Relaxed structures: Fd-3m SrPd2(100) on Fm-3m LiBr(100)

1 cell of SrPd2(100) on 2 of LiBr(100), with [01-1] along [001]; the film is strained by −1.8% and −1.8% in the plane and +2.4% along its normal. The learned potential PET-MAD placed the film on the substrate, for up to three pairs of terminations. DFT then relaxed up to 6 Å on each side of the interface, with the rest of the substrate held and the rest of the film rigid, and the same atoms of each slab alone.

The interface (14 Br, 14 Li, 12 Pd and 6 Sr atoms), relaxed in r2SCAN+rVV10:
46
Lattice="3.8478 3.8478 0 -3.8478 3.8478 0 0 0 43.2" pbc="T T F"
Br -1.922 5.768 6.733
Br 1.925 5.768 6.733
Li 0.002 0.001 6.968
Li 0.002 3.849 6.968
Li -1.912 1.931 9.447
Li -1.912 5.779 9.447
Br 0.002 3.845 9.53
Br 0.002 7.692 9.53
Li 0 0 12.213
Br -1.924 1.924 12.213
Br 1.924 1.924 12.213
Li 0 3.848 12.213
Br 0 0 14.934
Li -1.924 1.924 14.934
Li 1.924 1.924 14.934
Br 0 3.848 14.934
Li 0 0 17.655
Br -1.924 1.924 17.655
Br 1.924 1.924 17.655
Li 0 3.848 17.655
Li -1.928 1.968 20.381
Br 0.027 3.846 20.367
Br 3.818 3.857 20.367
Li -1.923 5.734 20.385
Br -1.954 2.04 23.094
Li 0.182 3.855 23.079
Li 3.655 3.858 23.069
Br -1.9 5.67 23.095
Pd 0.959 2.908 25.547
Pd 2.838 4.809 25.536
Sr -1.944 3.864 26.026
Pd 2.926 2.931 27.456
Pd 0.883 4.799 27.458
Sr -0.022 1.94 28.348
Pd -2.881 2.898 29.403
Pd -1.009 4.833 29.403
Sr 1.903 3.865 30.351
Pd 0.94 0.98 31.397
Pd -0.982 2.903 31.396
Sr -0.023 5.787 32.363
Pd -0.979 0.983 33.42
Pd 0.935 2.898 33.422
Sr -1.947 3.862 34.292
Pd 0.915 4.853 35.359
Pd -0.958 6.728 35.355
Sr -0.016 1.94 36.496

The strained slab of Fd-3m SrPd2(100) alone (12 Pd and 6 Sr atoms), relaxed in r2SCAN+rVV10:
18
Lattice="3.8478 3.8478 0 -3.8478 3.8478 0 0 0 24" pbc="T T F"
Pd 0.943 2.91 6.552
Pd 2.856 4.824 6.55
Sr -1.952 3.865 6.856
Pd 2.881 2.889 8.429
Pd 0.92 4.848 8.43
Sr -0.025 1.946 9.278
Pd -2.899 2.918 10.364
Pd -0.999 4.819 10.362
Sr 1.899 3.868 11.301
Pd 0.937 0.984 12.347
Pd -0.985 2.907 12.347
Sr -0.027 5.791 13.314
Pd -0.983 0.987 14.371
Pd 0.932 2.902 14.373
Sr -1.95 3.866 15.243
Pd 0.912 4.857 16.31
Pd -0.961 6.732 16.306
Sr -0.019 1.945 17.446

The interface (14 Br, 14 Li, 12 Pd and 6 Sr atoms), relaxed in r2SCAN+rVV10:
46
Lattice="3.8478 3.8478 0 -3.8478 3.8478 0 0 0 43.2" pbc="T T F"
Br -1.922 5.768 6.505
Br 1.925 5.768 6.505
Li 0.002 0.001 6.739
Li 0.002 3.849 6.739
Li -1.912 1.931 9.218
Li -1.912 5.779 9.218
Br 0.002 3.845 9.302
Br 0.002 7.692 9.302
Li 0 0 11.985
Br -1.924 1.924 11.985
Br 1.924 1.924 11.985
Li 0 3.848 11.985
Br 0 0 14.706
Li -1.924 1.924 14.706
Li 1.924 1.924 14.706
Br 0 3.848 14.706
Li 0 0 17.427
Br -1.924 1.924 17.427
Br 1.924 1.924 17.427
Li 0 3.848 17.427
Br 3.833 3.849 20.141
Li -1.913 5.74 20.076
Li -1.909 1.979 20.188
Br 0.043 3.85 20.157
Li 3.598 3.814 22.652
Br -1.883 5.589 22.91
Br -1.882 2.032 22.976
Li 0.337 3.928 23.507
Pd 2.248 3.04 25.161
Sr -2.497 3.873 25.722
Pd 0.325 3.025 27.023
Pd 2.316 4.891 27.021
Sr -0.599 5.845 27.975
Pd 0.37 1.062 28.959
Pd -1.586 2.986 28.957
Sr 1.326 3.944 29.961
Pd -1.566 4.907 30.96
Pd 0.358 6.831 30.96
Sr -0.601 2.018 31.963
Pd 2.281 2.987 32.931
Pd 0.341 4.925 32.959
Sr -2.516 3.929 33.982
Pd 0.344 2.998 34.863
Pd 2.263 4.921 34.867
Sr -0.578 5.838 36.296
Pd 0.344 1.069 36.669

The strained slab of Fd-3m SrPd2(100) alone (12 Pd and 6 Sr atoms), relaxed in r2SCAN+rVV10:
18
Lattice="3.8478 3.8478 0 -3.8478 3.8478 0 0 0 25.6" pbc="T T F"
Pd 2.345 2.983 7.078
Sr -2.419 3.897 7.471
Pd 0.397 2.996 8.874
Pd 2.336 4.93 8.874
Sr -0.534 5.86 9.778
Pd 0.413 1.07 10.812
Pd -1.527 3.008 10.799
Sr 1.378 3.952 11.793
Pd -1.508 4.916 12.798
Pd 0.416 6.84 12.798
Sr -0.543 2.026 13.801
Pd 2.338 2.996 14.769
Pd 0.399 4.933 14.797
Sr -2.458 3.938 15.82
Pd 0.402 3.006 16.701
Pd 2.321 4.93 16.705
Sr -0.52 5.846 18.134
Pd 0.402 1.078 18.507

The interface (14 Br, 14 Li, 12 Pd and 6 Sr atoms), relaxed in r2SCAN+rVV10:
46
Lattice="3.8478 3.8478 0 -3.8478 3.8478 0 0 0 44.8" pbc="T T F"
Br -1.922 5.768 7.274
Br 1.925 5.768 7.274
Li 0.002 0.001 7.508
Li 0.002 3.849 7.508
Li -1.912 1.931 9.987
Li -1.912 5.779 9.987
Br 0.002 3.845 10.071
Br 0.002 7.692 10.071
Li 0 0 12.754
Br -1.924 1.924 12.754
Br 1.924 1.924 12.754
Li 0 3.848 12.754
Br 0 0 15.475
Li -1.924 1.924 15.475
Li 1.924 1.924 15.475
Br 0 3.848 15.475
Li 0 0 18.195
Br -1.924 1.924 18.195
Br 1.924 1.924 18.195
Li 0 3.848 18.195
Br -3.807 3.85 20.937
Li 1.934 1.976 20.983
Br -0.018 3.853 20.965
Li 1.94 5.727 20.978
Li -3.626 3.835 23.543
Br 1.935 2.027 23.741
Li -0.199 3.872 23.697
Br 1.948 5.682 23.732
Sr 2.069 3.889 26.629
Pd -2.724 2.955 27.712
Pd -0.788 4.803 27.706
Sr 0.166 1.95 28.806
Pd 1.135 4.844 29.655
Pd -0.806 6.761 29.651
Sr -1.756 3.877 30.731
Pd -0.799 0.99 31.671
Pd 1.131 2.917 31.67
Sr 0.166 5.802 32.705
Pd -0.785 2.907 33.675
Pd -2.727 4.849 33.672
Sr 2.088 3.877 34.739
Pd -2.71 2.928 35.585
Pd -0.804 4.831 35.586
Sr 0.162 1.954 37.149
Pd 1.127 4.84 37.477
Pd -0.799 6.765 37.478

The strained slab of Fd-3m SrPd2(100) alone (12 Pd and 6 Sr atoms), relaxed in r2SCAN+rVV10:
18
Lattice="3.8478 3.8478 0 -3.8478 3.8478 0 0 0 24" pbc="T T F"
Sr 2.092 3.887 6.553
Pd -2.7 2.937 7.688
Pd -0.808 4.831 7.691
Sr 0.17 1.961 8.764
Pd 1.136 4.843 9.62
Pd -0.795 6.775 9.62
Sr -1.754 3.885 10.694
Pd -0.793 0.997 11.635
Pd 1.135 2.925 11.635
Sr 0.17 5.809 12.668
Pd -0.781 2.914 13.637
Pd -2.722 4.856 13.634
Sr 2.093 3.884 14.701
Pd -2.705 2.935 15.548
Pd -0.799 4.838 15.548
Sr 0.167 1.96 17.112
Pd 1.131 4.847 17.439
Pd -0.795 6.772 17.441
